Relaxed structures from a DFT study of these cases:
- a C vacancy with 3 N in place of 3 Si beside it near the interface of SiO2 on the polar faces of 4H-SiC
- a C vacancy near the interface of SiO2 on the polar faces of 4H-SiC

They can include metastable forms and reference structures, such as a clean host or a free molecule. Learned potentials proposed many of the starting structures, and made any amorphous part.

A periodic cell (C90H8N3O63Si117, net moment 1 μB), relaxed in r2SCAN:
281
Lattice="11.0972 0 0 -0.4268 11.089 0 -0.8096 0.6209 25.9901" pbc="T T T"
C 4.066 4.66 0.525
C 3.174 7.658 0.649
C 4.949 1.658 0.671
C 6.16 6.894 0.727
C 8.281 9.065 0.724
C 10.863 0.147 0.787
C 7.971 1.075 0.763
C 1.899 2.411 0.788
C 10.024 3.084 0.807
C 7.042 3.924 0.802
C 0.982 5.333 0.752
C 9.195 6.106 0.832
C 0.196 8.328 0.83
C 5.312 9.847 0.818
C 2.329 10.596 0.791
Si 2.765 5.883 1.197
Si 3.64 2.923 1.261
Si 5.743 5.16 1.318
Si 7.041 10.357 1.302
Si 1.471 0.694 1.413
Si 6.607 2.208 1.376
Si 0.619 3.609 1.406
Si 8.749 4.356 1.407
Si 7.859 7.357 1.373
Si 4.881 8.117 1.366
Si 1.908 8.855 1.377
Si 9.992 9.536 1.402
Si 4.046 11.076 1.399
Si 9.646 1.398 1.518
Si -0.212 6.623 1.456
C 3.639 2.927 3.195
C 5.738 5.145 3.222
C 2.768 5.877 3.159
C 7.042 10.35 3.225
C 1.486 0.701 3.297
C 6.611 2.188 3.264
C 0.639 3.637 3.286
C 8.754 4.397 3.279
C -0.202 6.612 3.308
C 7.883 7.357 3.258
C 4.884 8.108 3.258
C 1.924 8.846 3.271
C 10.012 9.558 3.287
C 4.051 11.075 3.283
C 9.62 1.419 3.354
Si 6.185 0.472 3.906
Si 3.201 1.212 3.903
Si 8.321 2.67 3.904
Si 5.327 3.422 3.876
Si 2.362 4.155 3.852
Si 10.472 4.881 3.902
Si 7.447 5.629 3.876
Si 4.465 6.374 3.867
Si 1.517 7.111 3.882
Si 9.592 7.839 3.908
Si 6.599 8.61 3.871
Si 3.623 9.354 3.92
Si 0.631 10.062 3.919
Si 8.734 10.784 3.929
Si 0.226 1.925 3.955
C 6.192 0.477 5.81
C 3.202 1.21 5.816
C 0.22 1.921 5.837
C 8.335 2.675 5.773
C 5.338 3.413 5.781
C 2.374 4.152 5.769
C 10.486 4.889 5.77
C 7.453 5.628 5.768
C 4.477 6.375 5.785
C 1.521 7.119 5.779
C 9.592 7.84 5.789
C 6.593 8.609 5.773
C 3.629 9.369 5.832
C 0.631 10.067 5.82
C 8.725 10.785 5.812
Si 9.586 1.423 6.414
Si 6.64 2.204 6.415
Si 3.647 2.922 6.439
Si 0.669 3.657 6.403
Si 8.769 4.406 6.357
Si 5.753 5.127 6.425
Si 2.779 5.875 6.418
Si -0.195 6.619 6.38
Si 7.866 7.363 6.382
Si 4.894 8.11 6.428
Si 1.926 8.848 6.441
Si 10.012 9.562 6.427
Si 1.504 0.7 6.466
Si 7.013 10.319 6.45
Si 4.07 11.106 6.489
C 8.822 4.423 8.197
C -0.194 6.636 8.25
C 7.842 7.364 8.249
C 9.576 1.407 8.29
C 6.688 2.237 8.289
C 0.686 3.645 8.281
C 5.741 5.111 8.338
C 2.755 5.868 8.315
C 4.875 8.108 8.327
C 1.925 8.859 8.336
C 9.995 9.563 8.308
C 1.506 0.697 8.38
C 3.66 2.912 8.351
C 6.989 10.323 8.361
C 4.091 11.162 8.434
Si 10.072 3.125 8.832
Si 9.178 6.172 8.804
Si 1.035 5.376 8.926
Si 6.139 6.839 8.927
Si 0.197 8.347 8.921
Si 8.263 9.07 8.927
Si -0.662 11.287 8.931
Si 7.855 0.97 8.979
Si 1.964 2.438 8.99
Si 7.15 3.951 8.97
Si 3.983 4.61 8.989
Si 3.171 7.585 8.956
Si 5.261 9.835 9.023
Si 2.406 10.577 9.019
Si 5.053 1.875 9.112
C 9.1 6.139 10.646
C 10.008 3.075 10.682
C 0.933 5.35 10.824
C 6.064 6.665 10.792
C 0.129 8.31 10.803
C 8.172 9.041 10.814
C -0.679 11.279 10.81
C 7.716 0.963 10.949
C 1.957 2.502 10.93
C 5.752 2.662 10.9
Si 8.635 4.339 10.9
C 3.711 4.45 10.936
C 3.112 7.514 10.851
C 2.475 10.472 10.943
C 5.077 9.773 10.969
Si 5.53 4.682 11.336
Si 1.518 0.683 11.426
Si -0.35 6.57 11.386
Si 7.766 7.237 11.383
Si 9.935 9.54 11.41
Si 9.534 1.428 11.47
Si 0.517 3.625 11.454
Si 2.608 5.825 11.493
Si 4.818 7.942 11.501
Si 1.843 8.76 11.457
Si 6.869 10.263 11.486
N 6.684 1.936 11.608
N 3.201 3.13 11.582
N 3.905 10.638 11.594
C 8.509 4.256 12.649
C 3.398 2.911 13.147
C 1.371 0.624 13.243
C 6.564 2.028 13.151
C 5.689 4.963 13.178
C 3.924 10.841 13.154
C -0.411 6.484 13.278
C 7.788 7.199 13.277
C 1.772 8.721 13.318
C 9.922 9.515 13.274
C 6.937 10.193 13.349
C 9.511 1.41 13.431
C 0.424 3.596 13.381
C 2.649 5.822 13.383
C 4.83 7.949 13.429
Si 3.086 1.086 13.746
Si 5.212 3.274 13.703
Si 10.019 4.736 13.721
Si 7.478 5.354 13.694
Si 8.239 2.811 13.771
Si 9.481 7.759 13.838
Si 5.63 11.415 13.834
Si 4.447 6.184 13.883
Si 1.285 7.012 13.931
Si 0.533 9.994 13.88
Si 8.638 10.734 13.931
Si 0.15 1.841 13.984
Si 2.107 4.153 14.002
Si 6.565 8.442 13.983
Si 3.462 9.114 14.017
C 8.57 4.334 14.999
O 2.984 1.011 15.406
O 5.3 3.36 15.367
H 1.098 7.09 15.378
O 5.888 0.447 15.452
O 4.754 5.962 15.488
O 9.455 7.901 15.467
O 0.651 10.196 15.517
O 0.445 1.641 15.636
O 1.891 4.382 15.635
O 6.919 8.509 15.612
O 3.272 8.872 15.648
O 8.652 10.489 15.563
Si 1.586 0.532 16.142
H 8.587 4.372 16.084
Si 8.421 8.974 16.126
Si 5.108 4.638 16.364
Si 6.122 0.701 17.033
H 10.368 1.636 17.043
Si 2.365 5.014 17.061
O 2.462 6.628 17.05
Si 3.038 8.148 17.097
O 7.374 1.711 17.237
O 3.824 4.355 17.308
O 6.255 4.966 17.455
O 4.808 1.409 17.686
O 8.75 8.944 17.682
O 5.983 10.345 17.732
O 1.336 11.455 17.741
O 4.495 8.106 17.781
O 9.944 1.407 17.883
O 2.016 8.985 18.038
Si 8.551 2.077 18.301
O 1.49 4.516 18.328
O 8.726 3.702 18.405
O 8.947 6.431 18.617
Si 5.56 9.013 18.572
Si 8.394 7.937 18.891
Si 1.481 10.267 18.877
O 6.778 8.021 18.96
Si 4.503 2.137 19.11
Si 5.854 4.919 19.07
O 2.945 2.519 19.301
O 5.429 3.403 19.395
Si 8.681 5.009 19.372
H 4.82 5.882 19.431
O 0.048 10.038 19.586
O 8.111 1.428 19.721
Si 1.852 3.643 19.662
O 7.182 5.169 19.96
O 4.907 9.505 19.954
O 2.523 10.564 20.106
O 4.96 1.084 20.235
O 0.486 2.949 20.188
O 9.072 8.522 20.225
O 9.735 4.805 20.576
Si 4.066 10.69 20.636
Si 10.085 9.667 20.755
O 2.399 4.598 20.885
Si 8.624 1.127 21.224
O 9.202 10.938 21.238
Si -0.57 3.567 21.267
O 9.479 2.427 21.704
O 1.062 6.681 21.762
O -0.214 9.022 22.015
O 7.311 0.894 22.165
Si 1.62 5.211 22.179
O 4.502 10.625 22.199
O 0.344 4.212 22.467
Si 0.216 7.654 22.745
Si 5.593 11.498 23.046
O 9.986 6.826 23.217
O 2.503 5.442 23.523
O 5.187 1.546 23.81
O 1.17 7.957 24.027
O 8.838 4.503 24.13
O 9.768 2.071 24.338
O 4.183 3.723 24.266
O 5.055 6.035 24.322
O 3.945 8.238 24.293
O 6.686 8.268 24.314
O 6.154 10.665 24.302
O 2.617 1.637 24.404
O 2.391 10.164 24.366
O 8.708 10.419 24.356
O 0.005 11.275 24.361
Si 9.608 5.917 24.494
Si 3.677 5.185 24.622
Si 4.094 2.22 24.769
Si 5.318 7.548 24.847
Si 2.446 8.605 24.785
Si 7.317 9.704 24.857
Si 1.503 11.366 24.938
Si 9.636 11.666 24.911
Si 8.802 3.16 25.07
O 7.445 2.178 25.35
O -0.075 5.702 25.308
O 8.577 6.817 25.375
H 1.01 3.038 25.683
H 6.256 4.529 25.697
H -0.626 8.908 25.724
H 4.468 10.48 25.715

A periodic cell (C90H8N3O63Si117, charge +1), relaxed in r2SCAN:
281
Lattice="11.0972 0 0 -0.4268 11.089 0 -0.8096 0.6209 25.9901" pbc="T T T"
C 4.052 4.642 0.522
C 3.16 7.636 0.643
C 4.929 1.639 0.661
C 6.148 6.873 0.721
C 8.267 9.04 0.716
C 10.842 0.124 0.78
C 7.954 1.053 0.755
C 1.877 2.392 0.782
C 10.005 3.062 0.807
C 7.025 3.902 0.8
C 0.964 5.313 0.751
C 9.178 6.081 0.835
C 0.174 8.3 0.828
C 5.298 9.824 0.802
C 2.308 10.572 0.778
Si 3.62 2.906 1.242
Si 2.747 5.864 1.186
Si 5.728 5.141 1.308
Si 4.868 8.093 1.349
Si 7.027 10.331 1.284
Si 1.449 0.671 1.396
Si 6.589 2.186 1.361
Si 0.596 3.589 1.402
Si 8.731 4.33 1.406
Si 7.844 7.333 1.368
Si 1.887 8.829 1.36
Si 9.973 9.512 1.393
Si 4.026 11.051 1.374
Si 9.627 1.375 1.512
Si -0.232 6.596 1.458
C 3.612 2.907 3.183
C 5.72 5.123 3.218
C 2.745 5.854 3.155
C 4.869 8.08 3.244
C 7.027 10.321 3.212
C 1.458 0.677 3.284
C 6.588 2.162 3.257
C 0.61 3.618 3.29
C 8.728 4.369 3.288
C -0.228 6.581 3.318
C 7.866 7.33 3.26
C 1.895 8.815 3.258
C 9.991 9.533 3.285
C 4.026 11.044 3.262
C 9.595 1.397 3.356
Si 2.332 4.137 3.835
Si 6.165 0.436 3.867
Si 3.173 1.187 3.865
Si 0.203 1.903 3.948
Si 8.294 2.645 3.904
Si 5.303 3.401 3.851
Si 10.437 4.854 3.918
Si 7.428 5.605 3.879
Si 4.442 6.35 3.852
Si 1.49 7.082 3.878
Si 9.573 7.815 3.91
Si 6.583 8.583 3.859
Si 3.597 9.313 3.881
Si 0.61 10.037 3.906
Si 8.715 10.761 3.922
C 6.161 0.427 5.771
C 3.175 1.181 5.781
C 0.195 1.902 5.835
C 8.295 2.644 5.796
C 5.306 3.392 5.765
C 2.333 4.137 5.761
C 10.435 4.856 5.806
C 7.43 5.604 5.783
C 4.45 6.35 5.773
C 1.488 7.083 5.784
C 9.575 7.818 5.797
C 6.579 8.581 5.77
C 3.597 9.308 5.789
C 0.613 10.043 5.812
C 8.708 10.766 5.813
Si 1.477 0.677 6.45
Si 9.569 1.402 6.422
Si 6.586 2.15 6.355
Si 3.601 2.906 6.368
Si 0.632 3.635 6.418
Si 8.718 4.374 6.409
Si 5.723 5.116 6.409
Si 2.757 5.853 6.42
Si -0.226 6.59 6.4
Si 7.854 7.341 6.391
Si 4.879 8.078 6.41
Si 1.895 8.809 6.428
Si 9.997 9.542 6.428
Si 7.001 10.291 6.436
Si 4.027 11.029 6.37
C 9.562 1.406 8.299
C 6.58 2.134 8.274
C 3.611 2.89 8.314
C 0.652 3.636 8.3
C 8.717 4.363 8.294
C 5.715 5.096 8.322
C 2.754 5.836 8.324
C -0.226 6.597 8.276
C 7.843 7.35 8.266
C 4.873 8.082 8.312
C 1.903 8.814 8.326
C 9.994 9.554 8.312
C 4.027 11.029 8.314
C 1.493 0.686 8.367
C 6.984 10.308 8.352
Si 4.885 1.658 8.666
Si 10.043 3.12 8.888
Si 6.992 3.835 8.911
Si 9.145 6.134 8.858
Si 6.149 6.835 8.922
Si 0.18 8.319 8.933
Si 8.272 9.069 8.934
Si -0.667 11.283 8.94
Si 7.859 0.951 8.982
Si 1.927 2.43 9
Si 4.007 4.591 8.995
Si 1.036 5.365 8.95
Si 3.176 7.565 8.957
Si 5.273 9.802 8.998
Si 2.354 10.528 8.993
C 10.075 3.119 10.741
C 9.127 6.151 10.702
C 7.006 3.661 10.789
C 6.123 6.77 10.802
C 0.163 8.329 10.816
C 8.215 9.119 10.82
C -0.616 11.318 10.816
C 7.805 1.109 10.924
C 2.046 2.547 10.941
C 3.906 4.463 10.938
C 1.016 5.377 10.852
C 3.17 7.544 10.851
C 5.119 9.846 10.941
C 2.511 10.503 10.916
Si 8.741 4.363 11.134
Si 1.581 0.724 11.43
Si 5.73 4.978 11.409
Si -0.289 6.59 11.434
Si 7.833 7.319 11.421
Si 9.99 9.589 11.423
Si 9.61 1.47 11.5
N 6.842 2.233 11.467
Si 0.605 3.665 11.504
Si 2.721 5.838 11.503
Si 4.864 8.032 11.509
Si 1.889 8.788 11.458
Si 6.912 10.382 11.478
N 3.948 10.719 11.546
N 3.398 3.087 11.553
C 8.739 4.376 12.848
C 6.653 2.206 13.045
C 3.995 10.929 13.119
C 1.451 0.688 13.246
C 3.515 2.966 13.158
C 5.804 5.094 13.245
C -0.31 6.556 13.33
C 7.873 7.291 13.306
C 1.852 8.792 13.313
C 9.995 9.586 13.282
C 7.005 10.298 13.337
C 0.536 3.654 13.431
C 2.753 5.88 13.39
C 4.905 8.042 13.431
C 9.589 1.48 13.458
Si 5.311 3.391 13.724
Si 6.136 0.472 13.757
Si 3.167 1.155 13.754
Si 7.612 5.453 13.813
Si 8.339 2.899 13.862
Si 10.171 4.818 13.895
Si 4.534 6.284 13.928
Si 1.39 7.085 13.942
Si 9.572 7.84 13.865
Si 0.609 10.059 13.884
Si 8.712 10.812 13.943
Si 0.237 1.9 14.011
Si 2.222 4.208 14.02
Si 6.64 8.546 13.99
Si 3.538 9.206 14.014
C 8.667 4.419 15.168
O 5.963 0.643 15.374
O 3.055 1.051 15.41
O 5.384 3.478 15.383
H 1.219 7.164 15.388
O 4.813 6.076 15.534
O 9.531 7.982 15.489
O 0.719 10.25 15.518
O 1.994 4.439 15.645
O 6.99 8.6 15.614
O 3.333 8.951 15.639
O 8.719 10.566 15.569
O 0.523 1.693 15.655
Si 8.492 9.055 16.143
Si 1.657 0.58 16.158
H 8.624 4.446 16.252
Si 5.18 4.745 16.401
Si 6.173 0.803 16.984
H 10.425 1.706 17.084
Si 2.433 5.083 17.079
O 2.513 6.696 17.05
Si 3.082 8.219 17.091
O 7.435 1.788 17.227
O 3.896 4.439 17.334
O 6.32 5.068 17.494
O 6.011 10.416 17.628
O 4.867 1.495 17.67
O 8.826 9.018 17.695
O 4.535 8.179 17.772
O 1.385 11.507 17.755
O 9.99 1.464 17.913
O 2.044 9.041 18.023
Si 8.59 2.129 18.322
O 1.537 4.58 18.326
O 8.758 3.751 18.454
Si 5.616 9.103 18.518
O 8.986 6.487 18.622
Si 8.439 7.997 18.886
O 6.825 8.099 18.905
Si 1.518 10.311 18.887
Si 4.551 2.212 19.102
Si 5.903 4.998 19.108
O 2.989 2.586 19.28
O 5.481 3.474 19.401
Si 8.722 5.074 19.4
H 4.863 5.954 19.472
O 0.092 10.079 19.608
O 8.129 1.448 19.722
Si 1.888 3.696 19.656
O 4.996 9.618 19.904
O 7.229 5.248 20
O 2.573 10.599 20.102
O 4.986 1.16 20.235
O 0.519 3 20.173
O 9.094 8.575 20.233
O 9.786 4.87 20.594
Si 4.116 10.754 20.613
Si -0.983 9.71 20.768
O 2.428 4.642 20.888
Si 8.65 1.165 21.226
Si -0.537 3.606 21.259
O 9.24 10.985 21.254
O 9.5 2.475 21.688
O 1.055 6.702 21.763
O -0.211 9.043 22.034
O 7.345 0.93 22.183
Si 1.634 5.241 22.177
O 4.539 10.655 22.177
O 0.375 4.225 22.474
Si 0.198 7.662 22.747
Si 5.62 11.517 23.042
O 9.97 6.827 23.22
O 2.508 5.482 23.525
O 5.197 1.548 23.818
O 1.141 7.947 24.044
O 8.828 4.487 24.127
O 9.752 2.05 24.33
O 4.142 3.709 24.253
O 5.063 6.006 24.329
O 3.932 8.204 24.289
O 6.674 8.251 24.305
O 6.159 10.659 24.295
O 2.608 1.611 24.393
O 2.391 10.142 24.36
O 8.706 10.386 24.353
O -0.007 11.255 24.352
Si 9.594 5.905 24.487
Si 3.67 5.178 24.616
Si 4.08 2.206 24.754
Si 5.311 7.526 24.837
Si 2.434 8.582 24.776
Si 7.309 9.683 24.844
Si 1.492 11.341 24.921
Si 9.623 11.643 24.898
Si 8.789 3.142 25.061
O 7.433 2.159 25.348
O -0.094 5.681 25.31
O 8.558 6.793 25.379
H 0.982 3.024 25.676
H 6.245 4.512 25.695
H -0.655 8.871 25.723
H 4.458 10.455 25.699

A periodic cell (C90H8N3O63Si117, charge +1), relaxed in r2SCAN:
281
Lattice="11.0972 0 0 -0.4268 11.089 0 -0.8096 0.6209 25.9901" pbc="T T T"
C 4.066 4.659 0.522
C 3.175 7.658 0.646
C 4.947 1.658 0.669
C 0.981 5.333 0.749
C 6.16 6.894 0.724
C 8.282 9.064 0.722
C 10.862 0.146 0.785
C 7.971 1.074 0.76
C 1.897 2.411 0.786
C 10.023 3.083 0.806
C 7.041 3.923 0.8
C 9.195 6.105 0.831
C 0.196 8.327 0.829
C 5.312 9.846 0.815
C 2.328 10.595 0.788
Si 2.764 5.883 1.189
Si 3.639 2.923 1.253
Si 5.742 5.16 1.31
Si 7.041 10.355 1.294
Si 1.47 0.693 1.407
Si 6.606 2.207 1.369
Si 0.617 3.608 1.401
Si 8.749 4.354 1.402
Si 7.859 7.356 1.367
Si 4.881 8.116 1.358
Si 1.908 8.854 1.37
Si 9.992 9.535 1.396
Si 4.045 11.075 1.392
Si 9.646 1.396 1.513
Si -0.213 6.622 1.452
C 3.637 2.927 3.193
C 5.738 5.145 3.219
C 2.767 5.876 3.157
C 7.041 10.349 3.223
C 1.484 0.7 3.295
C 6.61 2.188 3.262
C 0.638 3.637 3.286
C 8.753 4.396 3.279
C -0.203 6.611 3.308
C 7.883 7.356 3.257
C 4.884 8.108 3.255
C 1.923 8.845 3.269
C 10.012 9.557 3.286
C 4.051 11.074 3.281
C 9.619 1.418 3.353
Si 2.361 4.155 3.844
Si 6.185 0.471 3.896
Si 3.2 1.211 3.893
Si 0.226 1.923 3.949
Si 8.321 2.669 3.896
Si 5.326 3.421 3.866
Si 10.471 4.88 3.897
Si 7.447 5.629 3.869
Si 4.464 6.374 3.858
Si 1.516 7.111 3.875
Si 9.592 7.838 3.903
Si 6.598 8.609 3.863
Si 3.622 9.352 3.911
Si 0.631 10.061 3.913
Si 8.733 10.783 3.922
C 6.191 0.476 5.808
C 3.201 1.209 5.813
C 0.218 1.92 5.837
C 8.335 2.675 5.773
C 5.336 3.414 5.777
C 2.373 4.151 5.768
C 10.485 4.888 5.772
C 7.452 5.628 5.769
C 4.475 6.376 5.782
C 1.52 7.118 5.779
C 9.592 7.839 5.789
C 6.592 8.608 5.771
C 3.628 9.367 5.829
C 0.631 10.066 5.819
C 8.724 10.784 5.811
Si 8.768 4.406 6.348
Si 9.586 1.42 6.407
Si 6.638 2.205 6.399
Si 3.645 2.92 6.426
Si 0.668 3.655 6.397
Si 5.749 5.13 6.409
Si 2.778 5.874 6.41
Si -0.195 6.62 6.375
Si 7.865 7.364 6.375
Si 4.893 8.11 6.419
Si 1.925 8.846 6.435
Si 10.011 9.562 6.422
Si 7.013 10.317 6.441
Si 1.502 0.698 6.459
Si 4.068 11.101 6.472
C 8.829 4.426 8.203
C 9.574 1.406 8.291
C 6.687 2.241 8.287
C 3.664 2.906 8.349
C 0.686 3.643 8.281
C 5.739 5.116 8.333
C 2.757 5.865 8.315
C -0.192 6.636 8.25
C 7.841 7.365 8.25
C 4.874 8.107 8.326
C 1.926 8.857 8.336
C 9.995 9.563 8.309
C 1.506 0.696 8.382
C 6.987 10.321 8.358
C 4.091 11.154 8.427
Si 10.077 3.119 8.83
Si 9.182 6.181 8.802
Si 7.15 3.965 8.915
Si 1.036 5.375 8.921
Si 6.139 6.846 8.919
Si 0.198 8.348 8.918
Si 8.264 9.072 8.923
Si -0.664 11.285 8.929
Si 7.854 0.962 8.969
Si 1.965 2.436 8.98
Si 3.986 4.609 8.976
Si 3.171 7.583 8.953
Si 5.263 9.83 9.019
Si 2.403 10.573 9.015
Si 5.049 1.841 9.059
C 9.096 6.139 10.645
C 10.005 3.074 10.684
C 0.936 5.35 10.824
C 6.06 6.675 10.796
C 0.127 8.31 10.803
C 8.172 9.038 10.815
C -0.686 11.284 10.812
C 7.704 0.938 10.947
C 1.988 2.504 10.923
C 5.7 2.544 10.919
C 3.733 4.448 10.934
Si 8.64 4.35 10.905
C 3.113 7.51 10.852
C 2.476 10.472 10.942
C 5.075 9.775 10.97
Si 1.522 0.683 11.428
Si 5.53 4.805 11.363
Si -0.349 6.572 11.388
Si 7.771 7.244 11.39
Si 9.935 9.541 11.414
Si 9.529 1.426 11.482
Si 0.527 3.629 11.456
Si 2.607 5.826 11.497
Si 4.808 7.954 11.511
Si 1.84 8.759 11.46
Si 6.868 10.244 11.496
N 6.63 1.89 11.603
N 3.274 3.11 11.553
N 3.905 10.635 11.598
C 8.504 4.255 12.649
C 1.373 0.628 13.242
C 6.56 2.04 13.16
C 3.414 2.913 13.151
C 5.693 4.981 13.195
C 3.924 10.844 13.158
C -0.411 6.484 13.279
C 7.79 7.203 13.281
C 1.772 8.723 13.32
C 9.923 9.517 13.276
C 9.511 1.41 13.437
C 0.428 3.596 13.379
C 2.652 5.824 13.385
C 4.829 7.957 13.435
C 6.937 10.196 13.356
Si 5.213 3.293 13.723
Si 10.024 4.737 13.72
Si 7.487 5.363 13.705
Si 3.085 1.086 13.754
Si 8.248 2.81 13.775
Si 9.484 7.763 13.845
Si 5.626 11.41 13.848
Si 4.443 6.2 13.905
Si 1.285 7.016 13.936
Si 0.534 9.997 13.886
Si 8.64 10.731 13.942
Si 0.154 1.84 13.991
Si 2.107 4.158 14.007
Si 6.567 8.445 13.995
Si 3.457 9.118 14.03
C 8.568 4.33 15
O 2.984 1.015 15.408
O 5.31 3.381 15.377
H 1.096 7.086 15.382
O 5.887 0.465 15.456
O 4.756 5.976 15.501
O 9.457 7.901 15.471
O 0.652 10.203 15.517
O 0.45 1.647 15.636
O 1.903 4.375 15.634
O 6.923 8.506 15.618
O 8.653 10.486 15.568
O 3.267 8.871 15.653
H 8.59 4.367 16.086
Si 8.424 8.972 16.14
Si 1.587 0.535 16.155
Si 5.112 4.655 16.388
Si 6.124 0.702 17.047
O 2.455 6.628 17.044
H 10.374 1.662 17.064
Si 2.362 5.013 17.07
Si 3.033 8.148 17.11
O 7.377 1.711 17.238
O 3.823 4.361 17.313
O 6.258 4.985 17.471
O 4.808 1.405 17.694
O 8.754 8.942 17.691
O 5.985 10.337 17.721
O 1.336 11.456 17.747
O 4.493 8.104 17.783
O 9.942 1.407 17.89
O 2.01 8.987 18.04
Si 8.55 2.079 18.312
O 1.482 4.509 18.325
O 8.723 3.704 18.406
O 8.946 6.43 18.621
Si 5.56 9.011 18.575
Si 8.393 7.935 18.904
Si 1.477 10.267 18.889
O 6.777 8.018 18.96
Si 4.503 2.137 19.119
Si 5.86 4.922 19.092
O 2.946 2.524 19.297
O 5.438 3.401 19.39
Si 8.686 5.009 19.38
H 4.821 5.879 19.455
O 0.042 10.039 19.587
O 8.105 1.426 19.726
Si 1.849 3.641 19.666
O 7.19 5.168 19.976
O 4.906 9.513 19.95
O 2.521 10.563 20.113
O 4.955 1.087 20.246
O 0.487 2.942 20.192
O 9.068 8.523 20.235
O 9.745 4.804 20.576
Si 4.064 10.69 20.644
Si 10.082 9.669 20.763
O 2.397 4.601 20.881
Si 8.621 1.128 21.23
O 9.201 10.941 21.242
Si -0.567 3.564 21.272
O 9.475 2.429 21.706
O 1.061 6.682 21.761
O -0.212 9.025 22.019
O 7.309 0.893 22.17
Si 1.62 5.213 22.178
O 4.503 10.617 22.204
O 0.348 4.21 22.469
Si 0.215 7.654 22.744
Si 5.593 11.494 23.049
O 9.985 6.827 23.216
O 2.506 5.445 23.519
O 5.184 1.542 23.811
O 1.169 7.955 24.029
O 8.835 4.504 24.129
O 9.768 2.071 24.336
O 4.185 3.722 24.265
O 5.059 6.033 24.321
O 3.946 8.236 24.291
O 6.689 8.265 24.312
O 6.153 10.663 24.307
O 2.613 1.639 24.404
O 2.394 10.165 24.364
O 8.709 10.416 24.355
O 0.004 11.272 24.359
Si 9.607 5.917 24.49
Si 3.679 5.185 24.616
Si 4.092 2.22 24.764
Si 5.319 7.548 24.841
Si 2.447 8.604 24.779
Si 7.319 9.701 24.853
Si 1.502 11.365 24.932
Si 9.636 11.665 24.906
Si 8.8 3.159 25.065
O 7.444 2.177 25.349
O -0.076 5.698 25.308
O 8.579 6.818 25.376
H 1.008 3.037 25.681
H 6.257 4.529 25.694
H -0.626 8.906 25.723
H 4.467 10.48 25.712
